Relaxed structures from a DFT study of the ligand transfer F* + CCl4 → Cl* + CFCl3, which hands Cl to a top Ga atom (originally bonded to 3 F and 2 O) on fluorinated β-Ga2O3(010), with 11.6 F per nm²

They can include metastable forms and reference structures, such as a clean host or a free molecule. Learned potentials proposed many of the starting structures, and made any amorphous part.

A slab (CCl4F32Ga48O56), relaxed in r2SCAN+rVV10 with the first 48 atoms held:
141
Lattice="11.595 0 0 -2.9132 11.8541 0 0 0 27.5" pbc="T T F"
F 0.421 1.846 6.002
F 6.207 1.847 6.006
F 2.45 10.017 6.001
F 8.243 10.016 6
F 1.438 5.93 6.186
F 7.235 5.929 6.186
F 4.337 5.929 6.371
F 10.134 5.93 6.371
Ga 0.072 5.023 7.224
Ga 5.868 5.022 7.224
Ga 2.802 6.839 7.224
Ga 8.6 6.838 7.224
F 1.545 0.019 7.572
F 7.342 0.02 7.572
Ga 1.18 1.976 7.566
Ga 6.975 1.976 7.567
O 1.456 3.825 7.609
F 4.438 3.794 7.647
O 7.253 3.825 7.608
F 10.237 3.793 7.646
O 1.418 8.035 7.608
O 7.216 8.034 7.609
F -1.565 8.067 7.646
F 4.232 8.066 7.645
Ga 1.692 9.885 7.566
Ga 7.489 9.884 7.566
F 1.327 11.842 7.574
F 7.126 11.844 7.573
O 0.003 5.939 8.832
O 2.871 5.923 8.832
O 5.801 5.938 8.832
O 8.669 5.922 8.832
O 2.711 2.022 8.922
O 8.508 2.022 8.923
Ga 2.882 4.02 8.894
Ga 8.68 4.019 8.893
Ga -0.009 7.841 8.893
Ga 5.79 7.84 8.894
O 0.161 9.838 8.921
O 5.959 9.839 8.92
Ga 4.268 1.071 9.055
Ga 10.066 1.071 9.054
O 0.104 1.823 9.086
O 5.9 1.823 9.087
O 2.77 10.037 9.085
O 8.567 10.038 9.085
Ga -1.396 10.79 9.053
Ga 4.402 10.79 9.053
Ga -0.033 4.849 10.322
Ga 5.762 4.847 10.32
Ga 2.907 7.014 10.316
Ga 8.71 7.008 10.324
O 4.156 3.97 10.386
O 9.955 3.971 10.377
O -1.284 7.894 10.374
O 4.515 7.89 10.372
O 7.334 3.845 10.471
O 1.54 3.85 10.472
O 1.337 8.018 10.467
O 7.134 8.004 10.467
O 4.267 0.072 10.603
O 10.063 0.06 10.586
Ga 1.344 1.862 10.561
Ga 7.132 1.857 10.564
Ga 1.529 10.012 10.563
Ga 7.329 10.002 10.557
O -1.391 11.804 10.583
O 4.407 11.8 10.585
Ga 2.987 4.081 11.909
Ga 8.78 4.074 11.893
O 0.058 5.878 11.859
O 5.849 5.853 11.872
O 2.811 5.994 11.856
O 8.598 5.984 11.863
Ga -0.109 7.795 11.893
Ga 5.696 7.774 11.884
O 2.793 2.089 11.99
O 8.59 2.085 11.981
O 0.083 9.788 11.982
O 5.889 9.772 11.974
Ga 10.163 1.082 12.125
O 0.173 1.962 12.079
O 5.964 1.965 12.09
O 2.698 9.91 12.08
O 8.506 9.889 12.069
Ga -1.491 10.779 12.121
Ga 4.314 10.768 12.12
Ga 4.361 1.075 12.168
O 4.178 4.129 13.446
O 10.001 4.125 13.385
Ga 5.831 4.829 13.397
Ga 0.033 4.881 13.397
Ga 2.817 7.044 13.363
Ga 8.612 6.985 13.402
O -1.353 7.739 13.368
O 4.462 7.766 13.352
O 1.582 3.921 13.521
O 7.401 3.901 13.539
O 7.061 7.945 13.524
O 1.245 7.963 13.505
Ga 7.233 9.942 13.547
O 1.462 0.004 13.614
Ga 1.456 1.903 13.556
Ga 7.257 1.897 13.556
Ga 1.431 9.966 13.574
O 7.226 11.843 13.611
O 4.369 11.852 13.608
O 4.341 0.013 13.685
F -0.099 2.14 14.808
O 2.885 2.119 14.826
F 5.731 2.118 14.823
O 8.685 2.095 14.836
F 2.812 6.003 14.847
O 0.004 9.746 14.848
F 3.004 9.67 14.77
O 5.815 9.744 14.841
F 8.782 9.711 14.8
Ga 8.913 3.949 14.898
Ga 2.988 3.997 14.911
F 5.888 5.94 14.863
F 8.566 5.916 14.891
F 0.099 5.951 14.886
Ga -0.273 7.903 14.882
Ga 5.538 7.902 14.87
Ga 10.076 0.905 15.217
Ga -1.387 10.938 15.218
Ga 4.436 10.929 15.212
Ga 4.27 0.954 15.313
F 2.971 11.768 16.071
F -2.912 11.85 16.077
F -0.07 11.842 16.275
F 5.839 11.835 16.262
F -1.044 7.772 16.444
F 9.614 4.085 16.491
F 4.901 7.725 16.485
F 2.964 4.239 16.633
Cl 6.026 4.251 17.115
Cl 4.395 1.868 17.726
Cl 7.295 1.864 18.12
C 5.877 2.875 18.194
Cl 5.556 3.418 19.832

A slab (CCl4F32Ga48O56), relaxed in r2SCAN+rVV10 with the first 48 atoms held:
141
Lattice="11.595 0 0 -2.9132 11.8541 0 0 0 27.5" pbc="T T F"
F 0.421 1.846 6.002
F 6.207 1.847 6.006
F 2.45 10.017 6.001
F 8.243 10.016 6
F 1.438 5.93 6.186
F 7.235 5.929 6.186
F 4.337 5.929 6.371
F 10.134 5.93 6.371
Ga 0.072 5.023 7.224
Ga 5.868 5.022 7.224
Ga 2.802 6.839 7.224
Ga 8.6 6.838 7.224
F 1.545 0.019 7.572
F 7.342 0.02 7.572
Ga 1.18 1.976 7.566
Ga 6.975 1.976 7.567
O 1.456 3.825 7.609
F 4.438 3.794 7.647
O 7.253 3.825 7.608
F 10.237 3.793 7.646
O 1.418 8.035 7.608
O 7.216 8.034 7.609
F -1.565 8.067 7.646
F 4.232 8.066 7.645
Ga 1.692 9.885 7.566
Ga 7.489 9.884 7.566
F 1.327 11.842 7.574
F 7.126 11.844 7.573
O 0.003 5.939 8.832
O 2.871 5.923 8.832
O 5.801 5.938 8.832
O 8.669 5.922 8.832
O 2.711 2.022 8.922
O 8.508 2.022 8.923
Ga 2.882 4.02 8.894
Ga 8.68 4.019 8.893
Ga -0.009 7.841 8.893
Ga 5.79 7.84 8.894
O 0.161 9.838 8.921
O 5.959 9.839 8.92
Ga 4.268 1.071 9.055
Ga 10.066 1.071 9.054
O 0.104 1.823 9.086
O 5.9 1.823 9.087
O 2.77 10.037 9.085
O 8.567 10.038 9.085
Ga -1.396 10.79 9.053
Ga 4.402 10.79 9.053
Ga 5.764 4.848 10.321
Ga -0.033 4.851 10.322
Ga 2.906 7.014 10.319
Ga 8.708 7.01 10.322
O 4.159 3.969 10.371
O 9.958 3.969 10.373
O -1.283 7.892 10.374
O 4.512 7.892 10.373
O 1.54 3.847 10.471
O 7.335 3.845 10.471
O 1.336 8.019 10.471
O 7.133 8.01 10.468
O 4.265 0.071 10.603
O 10.064 0.06 10.588
Ga 1.342 1.858 10.565
Ga 7.135 1.855 10.563
Ga 1.529 10.013 10.565
Ga 7.329 10.002 10.559
O -1.393 11.802 10.585
O 4.41 11.798 10.585
Ga 2.989 4.076 11.886
Ga 8.786 4.072 11.889
O 0.064 5.875 11.861
O 5.865 5.868 11.863
O 2.808 5.99 11.858
O 8.607 5.984 11.861
Ga -0.11 7.793 11.893
Ga 5.686 7.779 11.889
O 2.792 2.082 11.997
O 8.59 2.084 11.982
O 0.082 9.787 11.985
O 5.88 9.771 11.979
Ga 10.163 1.083 12.129
O 0.172 1.966 12.084
O 5.97 1.952 12.086
O 2.692 9.918 12.087
O 8.501 9.892 12.075
Ga -1.493 10.781 12.125
Ga 4.309 10.776 12.125
Ga 4.362 1.072 12.17
O 4.225 4.111 13.359
O 10.021 4.113 13.373
Ga 0.059 4.864 13.392
Ga 5.857 4.859 13.398
Ga 2.807 7.014 13.384
Ga 8.611 6.996 13.392
O -1.354 7.747 13.364
O 4.449 7.74 13.365
O 1.614 3.913 13.527
O 7.413 3.907 13.533
O 7.054 7.944 13.523
O 1.248 7.955 13.52
O 1.452 0.012 13.616
O 7.276 0.001 13.617
Ga 1.454 1.914 13.569
Ga 7.247 1.901 13.559
Ga 7.22 9.941 13.55
Ga 1.424 9.97 13.579
O 7.216 11.842 13.614
O 4.325 0.021 13.695
F -0.111 2.142 14.815
F 5.699 2.135 14.805
O 8.676 2.102 14.839
O -0.01 9.743 14.84
F 2.99 9.688 14.784
O 5.807 9.738 14.846
F 8.771 9.703 14.806
O 2.861 2.129 14.88
Ga 3.138 3.974 14.87
Ga 8.927 3.958 14.876
F 0.074 5.935 14.882
F 2.752 5.932 14.859
F 5.9 5.942 14.878
F 8.589 5.922 14.877
Ga -0.273 7.898 14.879
Ga 5.526 7.892 14.882
Ga 10.058 0.902 15.222
Ga -1.405 10.932 15.211
Ga 4.428 10.93 15.221
Ga 4.267 0.954 15.331
F 2.962 11.8 16.081
F 8.66 11.846 16.076
F -0.1 11.828 16.265
F 5.808 11.846 16.265
F 3.952 4.228 16.394
F 9.557 4.078 16.501
F -1.006 7.759 16.457
F 4.793 7.758 16.461
Cl 6.956 2.753 17.602
Cl 4.221 1.651 17.867
C 5.615 2.532 18.704
Cl 5.006 4.059 19.287
Cl 6.103 1.496 20.046

A slab (CCl4F32Ga48O56), relaxed in r2SCAN+rVV10 with the first 48 atoms held:
141
Lattice="11.595 0 0 -2.9132 11.8541 0 0 0 27.5" pbc="T T F"
F 0.421 1.846 6.002
F 6.207 1.847 6.006
F 2.45 10.017 6.001
F 8.243 10.016 6
F 1.438 5.93 6.186
F 7.235 5.929 6.186
F 4.337 5.929 6.371
F 10.134 5.93 6.371
Ga 0.072 5.023 7.224
Ga 5.868 5.022 7.224
Ga 2.802 6.839 7.224
Ga 8.6 6.838 7.224
F 1.545 0.019 7.572
F 7.342 0.02 7.572
Ga 1.18 1.976 7.566
Ga 6.975 1.976 7.567
O 1.456 3.825 7.609
F 4.438 3.794 7.647
O 7.253 3.825 7.608
F 10.237 3.793 7.646
O 1.418 8.035 7.608
O 7.216 8.034 7.609
F -1.565 8.067 7.646
F 4.232 8.066 7.645
Ga 1.692 9.885 7.566
Ga 7.489 9.884 7.566
F 1.327 11.842 7.574
F 7.126 11.844 7.573
O 0.003 5.939 8.832
O 2.871 5.923 8.832
O 5.801 5.938 8.832
O 8.669 5.922 8.832
O 2.711 2.022 8.922
O 8.508 2.022 8.923
Ga 2.882 4.02 8.894
Ga 8.68 4.019 8.893
Ga -0.009 7.841 8.893
Ga 5.79 7.84 8.894
O 0.161 9.838 8.921
O 5.959 9.839 8.92
Ga 4.268 1.071 9.055
Ga 10.066 1.071 9.054
O 0.104 1.823 9.086
O 5.9 1.823 9.087
O 2.77 10.037 9.085
O 8.567 10.038 9.085
Ga -1.396 10.79 9.053
Ga 4.402 10.79 9.053
Ga 5.765 4.847 10.32
Ga -0.034 4.85 10.322
Ga 2.906 7.016 10.317
Ga 8.708 7.008 10.324
O 4.16 3.968 10.37
O 9.957 3.969 10.372
O -1.284 7.893 10.375
O 4.513 7.893 10.373
O 1.539 3.848 10.471
O 7.335 3.843 10.472
O 1.336 8.02 10.47
O 7.134 8.009 10.468
O 4.266 0.072 10.605
O 10.064 0.059 10.588
Ga 1.343 1.858 10.562
Ga 7.133 1.854 10.567
Ga 1.529 10.014 10.564
Ga 7.33 10.002 10.558
O -1.393 11.802 10.584
O 4.409 11.798 10.586
Ga 2.991 4.077 11.885
Ga 8.786 4.068 11.89
O 0.065 5.878 11.859
O 5.867 5.867 11.862
O 2.81 5.991 11.855
O 8.607 5.981 11.863
Ga -0.111 7.794 11.893
Ga 5.689 7.778 11.887
O 2.792 2.083 11.992
O 8.589 2.082 11.984
O 0.082 9.788 11.984
O 5.882 9.771 11.98
Ga 10.162 1.081 12.129
O 0.172 1.963 12.082
O 5.969 1.952 12.093
O 2.693 9.919 12.087
O 8.502 9.892 12.075
Ga -1.493 10.781 12.124
Ga 4.31 10.777 12.126
Ga 4.361 1.072 12.174
O 4.226 4.114 13.361
O 10.028 4.107 13.364
Ga 0.059 4.87 13.391
Ga 5.862 4.855 13.396
Ga 2.809 7.02 13.376
Ga 8.612 6.986 13.399
O -1.355 7.741 13.367
O 4.453 7.742 13.362
O 1.613 3.917 13.525
O 7.418 3.904 13.536
O 7.058 7.94 13.526
O 1.247 7.957 13.515
O 1.454 0.011 13.616
O 7.28 0 13.618
Ga 1.453 1.914 13.56
Ga 7.246 1.902 13.569
Ga 7.222 9.939 13.55
Ga 1.426 9.969 13.579
O 7.219 11.842 13.616
O 4.328 0.021 13.7
F -0.101 2.138 14.823
F 5.712 2.127 14.834
O 8.677 2.102 14.848
O -0.008 9.741 14.838
F 2.992 9.684 14.781
O 5.811 9.735 14.846
F 8.773 9.702 14.808
O 2.868 2.133 14.853
Ga 8.954 3.948 14.882
Ga 3.128 3.983 14.863
F 0.08 5.939 14.881
F 2.75 5.943 14.852
F 5.899 5.939 14.877
F 8.591 5.906 14.885
Ga -0.271 7.897 14.879
Ga 5.528 7.889 14.88
Ga 10.06 0.9 15.224
Ga -1.404 10.929 15.211
Ga 4.433 10.925 15.221
Ga 4.244 0.953 15.335
F 2.978 11.788 16.088
F 8.659 11.845 16.08
F -0.101 11.821 16.266
F 5.814 11.842 16.267
F 9.72 4.074 16.449
F 3.908 4.254 16.403
F -1.005 7.761 16.459
F 4.794 7.758 16.459
Cl 4.634 1.757 17.749
Cl 1.74 2.506 17.803
C 3.176 2.299 18.775
Cl 3.647 3.794 19.543
Cl 2.923 1.025 19.962

A slab (CCl4F32Ga48O56), relaxed in r2SCAN+rVV10 with the first 48 atoms held:
141
Lattice="11.595 0 0 -2.9132 11.8541 0 0 0 27.5" pbc="T T F"
F 0.421 1.846 6.002
F 6.207 1.847 6.006
F 2.45 10.017 6.001
F 8.243 10.016 6
F 1.438 5.93 6.186
F 7.235 5.929 6.186
F 4.337 5.929 6.371
F 10.134 5.93 6.371
Ga 0.072 5.023 7.224
Ga 5.868 5.022 7.224
Ga 2.802 6.839 7.224
Ga 8.6 6.838 7.224
F 1.545 0.019 7.572
F 7.342 0.02 7.572
Ga 1.18 1.976 7.566
Ga 6.975 1.976 7.567
O 1.456 3.825 7.609
F 4.438 3.794 7.647
O 7.253 3.825 7.608
F 10.237 3.793 7.646
O 1.418 8.035 7.608
O 7.216 8.034 7.609
F -1.565 8.067 7.646
F 4.232 8.066 7.645
Ga 1.692 9.885 7.566
Ga 7.489 9.884 7.566
F 1.327 11.842 7.574
F 7.126 11.844 7.573
O 0.003 5.939 8.832
O 2.871 5.923 8.832
O 5.801 5.938 8.832
O 8.669 5.922 8.832
O 2.711 2.022 8.922
O 8.508 2.022 8.923
Ga 2.882 4.02 8.894
Ga 8.68 4.019 8.893
Ga -0.009 7.841 8.893
Ga 5.79 7.84 8.894
O 0.161 9.838 8.921
O 5.959 9.839 8.92
Ga 4.268 1.071 9.055
Ga 10.066 1.071 9.054
O 0.104 1.823 9.086
O 5.9 1.823 9.087
O 2.77 10.037 9.085
O 8.567 10.038 9.085
Ga -1.396 10.79 9.053
Ga 4.402 10.79 9.053
Ga -0.033 4.849 10.322
Ga 5.762 4.846 10.32
Ga 2.907 7.014 10.316
Ga 8.71 7.008 10.324
O 4.156 3.97 10.385
O 9.955 3.971 10.377
O -1.284 7.894 10.374
O 4.515 7.89 10.372
O 7.334 3.845 10.471
O 1.54 3.851 10.472
O 1.336 8.018 10.468
O 7.134 8.004 10.467
O 4.267 0.072 10.603
O 10.063 0.06 10.586
Ga 1.344 1.862 10.561
Ga 7.132 1.856 10.564
Ga 1.529 10.012 10.563
Ga 7.329 10.001 10.557
O -1.391 11.804 10.583
O 4.408 11.8 10.585
Ga 2.987 4.081 11.908
Ga 8.78 4.074 11.893
O 0.057 5.878 11.859
O 5.849 5.853 11.872
O 2.811 5.994 11.856
O 8.598 5.984 11.863
Ga -0.109 7.795 11.893
Ga 5.696 7.774 11.884
O 2.793 2.089 11.99
O 8.59 2.085 11.981
O 0.083 9.788 11.982
O 5.889 9.772 11.974
Ga 10.163 1.082 12.125
O 0.173 1.962 12.079
O 5.964 1.964 12.09
O 2.698 9.91 12.08
O 8.506 9.889 12.07
Ga -1.491 10.779 12.121
Ga 4.314 10.768 12.12
Ga 4.361 1.075 12.168
O 4.178 4.129 13.446
O 10.001 4.125 13.386
Ga 5.831 4.829 13.397
Ga 0.033 4.881 13.397
Ga 2.817 7.044 13.363
Ga 8.612 6.985 13.402
O -1.354 7.739 13.368
O 4.462 7.766 13.352
O 1.582 3.921 13.521
O 7.401 3.901 13.538
O 7.061 7.945 13.524
O 1.244 7.963 13.505
Ga 7.233 9.942 13.547
O 1.462 0.004 13.615
Ga 1.456 1.904 13.557
Ga 7.257 1.897 13.556
Ga 1.431 9.966 13.574
O 7.226 11.843 13.611
O 4.37 11.852 13.607
O 4.341 0.014 13.685
F -0.099 2.14 14.808
O 2.884 2.12 14.826
F 5.732 2.118 14.823
O 8.685 2.095 14.836
F 2.811 6.003 14.847
O 0.004 9.746 14.849
F 3.004 9.67 14.77
O 5.815 9.744 14.841
F 8.782 9.712 14.802
Ga 8.913 3.949 14.899
Ga 2.989 3.997 14.91
F 5.888 5.939 14.863
F 8.566 5.916 14.891
F 0.098 5.951 14.886
Ga -0.273 7.903 14.882
Ga 5.538 7.901 14.87
Ga 10.076 0.904 15.216
Ga -1.387 10.938 15.219
Ga 4.436 10.929 15.211
Ga 4.27 0.954 15.314
F 2.971 11.767 16.071
F 8.681 11.851 16.077
F -0.072 11.842 16.276
F 5.838 11.836 16.262
F -1.045 7.771 16.443
F 9.606 4.086 16.495
F 4.9 7.724 16.485
F 2.973 4.24 16.633
Cl 6.031 4.251 17.117
Cl 4.396 1.867 17.725
Cl 7.297 1.862 18.119
C 5.88 2.874 18.194
Cl 5.559 3.414 19.832

A slab (CCl4F32Ga48O56), relaxed in r2SCAN+rVV10 with the first 48 atoms held:
141
Lattice="11.595 0 0 -2.9132 11.8541 0 0 0 27.5" pbc="T T F"
F 0.421 1.846 6.002
F 6.207 1.847 6.006
F 2.45 10.017 6.001
F 8.243 10.016 6
F 1.438 5.93 6.186
F 7.235 5.929 6.186
F 4.337 5.929 6.371
F 10.134 5.93 6.371
Ga 0.072 5.023 7.224
Ga 5.868 5.022 7.224
Ga 2.802 6.839 7.224
Ga 8.6 6.838 7.224
F 1.545 0.019 7.572
F 7.342 0.02 7.572
Ga 1.18 1.976 7.566
Ga 6.975 1.976 7.567
O 1.456 3.825 7.609
F 4.438 3.794 7.647
O 7.253 3.825 7.608
F 10.237 3.793 7.646
O 1.418 8.035 7.608
O 7.216 8.034 7.609
F -1.565 8.067 7.646
F 4.232 8.066 7.645
Ga 1.692 9.885 7.566
Ga 7.489 9.884 7.566
F 1.327 11.842 7.574
F 7.126 11.844 7.573
O 0.003 5.939 8.832
O 2.871 5.923 8.832
O 5.801 5.938 8.832
O 8.669 5.922 8.832
O 2.711 2.022 8.922
O 8.508 2.022 8.923
Ga 2.882 4.02 8.894
Ga 8.68 4.019 8.893
Ga -0.009 7.841 8.893
Ga 5.79 7.84 8.894
O 0.161 9.838 8.921
O 5.959 9.839 8.92
Ga 4.268 1.071 9.055
Ga 10.066 1.071 9.054
O 0.104 1.823 9.086
O 5.9 1.823 9.087
O 2.77 10.037 9.085
O 8.567 10.038 9.085
Ga -1.396 10.79 9.053
Ga 4.402 10.79 9.053
Ga 5.764 4.848 10.321
Ga -0.033 4.851 10.322
Ga 2.906 7.014 10.319
Ga 8.708 7.01 10.322
O 4.159 3.969 10.371
O 9.958 3.969 10.373
O -1.283 7.892 10.374
O 4.513 7.892 10.373
O 1.54 3.847 10.471
O 7.335 3.845 10.471
O 1.336 8.019 10.471
O 7.133 8.01 10.468
O 4.265 0.071 10.603
O 10.064 0.06 10.588
Ga 1.342 1.858 10.565
Ga 7.135 1.855 10.563
Ga 1.529 10.013 10.565
Ga 7.329 10.002 10.559
O -1.393 11.802 10.585
O 4.41 11.798 10.585
Ga 2.989 4.075 11.886
Ga 8.786 4.072 11.889
O 0.064 5.875 11.861
O 5.865 5.868 11.863
O 2.808 5.99 11.858
O 8.607 5.984 11.861
Ga -0.11 7.793 11.893
Ga 5.686 7.779 11.889
O 2.792 2.082 11.997
O 8.591 2.084 11.982
O 0.082 9.787 11.985
O 5.879 9.771 11.979
Ga 10.163 1.083 12.129
O 0.172 1.966 12.084
O 5.97 1.952 12.086
O 2.692 9.918 12.087
O 8.501 9.892 12.075
Ga -1.493 10.781 12.125
Ga 4.309 10.776 12.125
Ga 4.362 1.072 12.17
O 4.226 4.111 13.359
O 10.021 4.113 13.374
Ga 0.059 4.864 13.392
Ga 5.857 4.859 13.398
Ga 2.807 7.014 13.384
Ga 8.611 6.996 13.392
O -1.354 7.747 13.364
O 4.449 7.74 13.365
O 1.615 3.913 13.526
O 7.413 3.907 13.533
O 7.054 7.944 13.523
O 1.248 7.955 13.52
O 1.452 0.012 13.616
O 7.276 0.001 13.617
Ga 1.454 1.914 13.569
Ga 7.247 1.901 13.559
Ga 7.22 9.941 13.55
Ga 1.424 9.97 13.579
O 7.216 11.842 13.614
O 4.325 0.021 13.695
F -0.111 2.142 14.815
F 5.699 2.135 14.805
O 8.676 2.102 14.839
O -0.01 9.743 14.84
F 2.99 9.688 14.784
O 5.807 9.738 14.846
F 8.771 9.703 14.806
O 2.861 2.129 14.88
Ga 3.138 3.974 14.869
Ga 8.927 3.958 14.876
F 0.074 5.935 14.882
F 2.752 5.932 14.86
F 5.9 5.942 14.878
F 8.589 5.922 14.877
Ga -0.273 7.898 14.879
Ga 5.526 7.892 14.882
Ga 10.058 0.902 15.222
Ga -1.405 10.932 15.211
Ga 4.428 10.93 15.221
Ga 4.267 0.954 15.331
F 2.962 11.8 16.081
F 8.66 11.846 16.076
F -0.1 11.828 16.265
F 5.808 11.846 16.265
F 3.954 4.228 16.393
F 9.556 4.079 16.502
F -1.007 7.759 16.457
F 4.793 7.758 16.461
Cl 6.958 2.747 17.604
Cl 4.22 1.653 17.868
C 5.613 2.535 18.704
Cl 5.007 4.066 19.278
Cl 6.095 1.504 20.052

A slab (CCl4F32Ga48O56), relaxed in r2SCAN+rVV10 with the first 48 atoms held:
141
Lattice="11.595 0 0 -2.9132 11.8541 0 0 0 27.5" pbc="T T F"
F 0.421 1.846 6.002
F 6.207 1.847 6.006
F 2.45 10.017 6.001
F 8.243 10.016 6
F 1.438 5.93 6.186
F 7.235 5.929 6.186
F 4.337 5.929 6.371
F 10.134 5.93 6.371
Ga 0.072 5.023 7.224
Ga 5.868 5.022 7.224
Ga 2.802 6.839 7.224
Ga 8.6 6.838 7.224
F 1.545 0.019 7.572
F 7.342 0.02 7.572
Ga 1.18 1.976 7.566
Ga 6.975 1.976 7.567
O 1.456 3.825 7.609
F 4.438 3.794 7.647
O 7.253 3.825 7.608
F 10.237 3.793 7.646
O 1.418 8.035 7.608
O 7.216 8.034 7.609
F -1.565 8.067 7.646
F 4.232 8.066 7.645
Ga 1.692 9.885 7.566
Ga 7.489 9.884 7.566
F 1.327 11.842 7.574
F 7.126 11.844 7.573
O 0.003 5.939 8.832
O 2.871 5.923 8.832
O 5.801 5.938 8.832
O 8.669 5.922 8.832
O 2.711 2.022 8.922
O 8.508 2.022 8.923
Ga 2.882 4.02 8.894
Ga 8.68 4.019 8.893
Ga -0.009 7.841 8.893
Ga 5.79 7.84 8.894
O 0.161 9.838 8.921
O 5.959 9.839 8.92
Ga 4.268 1.071 9.055
Ga 10.066 1.071 9.054
O 0.104 1.823 9.086
O 5.9 1.823 9.087
O 2.77 10.037 9.085
O 8.567 10.038 9.085
Ga -1.396 10.79 9.053
Ga 4.402 10.79 9.053
Ga 5.765 4.847 10.32
Ga -0.034 4.85 10.321
Ga 2.906 7.016 10.317
Ga 8.708 7.008 10.324
O 4.16 3.968 10.37
O 9.957 3.969 10.372
O -1.284 7.893 10.375
O 4.513 7.893 10.373
O 1.539 3.848 10.471
O 7.335 3.843 10.472
O 1.337 8.02 10.47
O 7.134 8.009 10.468
O 4.266 0.072 10.605
O 10.064 0.059 10.588
Ga 1.343 1.858 10.562
Ga 7.133 1.855 10.567
Ga 1.53 10.013 10.564
Ga 7.33 10.001 10.558
O -1.393 11.802 10.584
O 4.409 11.798 10.586
Ga 2.991 4.077 11.885
Ga 8.786 4.068 11.89
O 0.065 5.877 11.858
O 5.867 5.867 11.862
O 2.81 5.991 11.855
O 8.607 5.981 11.863
Ga -0.11 7.794 11.893
Ga 5.689 7.778 11.887
O 2.792 2.083 11.992
O 8.59 2.082 11.984
O 0.082 9.788 11.984
O 5.882 9.771 11.981
Ga 10.162 1.081 12.129
O 0.172 1.964 12.082
O 5.969 1.952 12.093
O 2.694 9.919 12.087
O 8.502 9.893 12.075
Ga -1.492 10.781 12.124
Ga 4.311 10.777 12.126
Ga 4.362 1.073 12.173
O 4.227 4.113 13.361
O 10.028 4.107 13.364
Ga 0.059 4.869 13.39
Ga 5.863 4.855 13.396
Ga 2.809 7.02 13.377
Ga 8.612 6.986 13.399
O -1.355 7.742 13.367
O 4.453 7.742 13.362
O 1.614 3.916 13.524
O 7.419 3.904 13.536
O 7.058 7.94 13.526
O 1.248 7.957 13.515
O 1.454 0.011 13.616
O 7.281 0 13.618
Ga 1.454 1.914 13.561
Ga 7.247 1.902 13.569
Ga 7.223 9.939 13.55
Ga 1.426 9.969 13.579
O 7.221 11.842 13.617
O 4.328 0.021 13.699
F -0.099 2.138 14.824
F 5.713 2.127 14.835
O 8.678 2.102 14.847
O -0.008 9.741 14.838
F 2.993 9.684 14.781
O 5.812 9.735 14.847
F 8.772 9.703 14.809
O 2.868 2.134 14.854
Ga 8.955 3.948 14.882
Ga 3.131 3.983 14.864
F 0.081 5.939 14.881
F 2.751 5.942 14.853
F 5.9 5.939 14.877
F 8.593 5.906 14.885
Ga -0.271 7.897 14.879
Ga 5.529 7.888 14.88
Ga 10.061 0.901 15.225
Ga -1.403 10.93 15.211
Ga 4.433 10.925 15.22
Ga 4.245 0.952 15.334
F 2.977 11.787 16.087
F 8.661 11.846 16.082
F -0.099 11.822 16.266
F 5.814 11.842 16.267
F 9.72 4.073 16.449
F 3.914 4.253 16.402
F -1.002 7.762 16.46
F 4.797 7.756 16.46
Cl 4.639 1.758 17.751
Cl 1.746 2.506 17.806
C 3.186 2.313 18.775
Cl 3.66 3.818 19.522
Cl 2.938 1.054 19.979
